Relaxed crystal structures

YAlSi (Cmcm), relaxed in r2SCAN+rVV10:
{"group": "Cmcm", "cell": {"a": 3.98, "b": 10.3, "c": 5.697}, "sites": [["Y", "4c", 0, 0.305, 0.25], ["Al", "4a", 0, 0, 0], ["Si", "4c", 0, 0.5985, 0.25]]}

CaYC (R3m), relaxed in r2SCAN+rVV10:
{"group": "R3m", "cell": {"a": 3.695, "c": 19.229}, "sites": [["C", "3a", 0, 0, 0], ["Y", "3a", 0, 0, 0.2771], ["Ca", "3a", 0, 0, 0.7447]]}

YAl2Si2 (P-3m1), relaxed in r2SCAN+rVV10:
{"group": "P-3m1", "cell": {"a": 4.171, "c": 6.602}, "sites": [["Y", "1a", 0, 0, 0], ["Al", "2d", "1/3", "2/3", 0.6423], ["Si", "2d", "1/3", "2/3", 0.2609]]}

YAlSi (P-6m2), relaxed in r2SCAN+rVV10:
{"group": "P-6m2", "cell": {"a": 4.161, "c": 3.988}, "sites": [["Y", "1a", 0, 0, 0], ["Al", "1d", "1/3", "2/3", 0.5], ["Si", "1f", "2/3", "1/3", 0.5]]}

YGaC (Cmcm), relaxed in r2SCAN+rVV10:
{"group": "Cmcm", "cell": {"a": 3.431, "b": 11.04, "c": 5.026}, "sites": [["Y", "4c", 0, 0.1695, 0.25], ["Ga", "4c", 0, 0.4339, 0.25], ["C", "4c", 0, 0.8259, 0.25]]}

YAl3 (P63/mmc), relaxed in r2SCAN+rVV10:
{"group": "P6_3/mmc", "cell": {"a": 6.267, "c": 4.584}, "sites": [["Y", "2c", "1/3", "2/3", 0.25], ["Al", "6h", 0.8549, 0.7098, 0.25]]}

Ti2AlC (P63/mmc), relaxed in r2SCAN+rVV10:
{"group": "P6_3/mmc", "cell": {"a": 3.05, "c": 13.691}, "sites": [["Ti", "4f", "1/3", "2/3", 0.0836], ["Al", "2d", "1/3", "2/3", 0.75], ["C", "2a", 0, 0, 0]]}
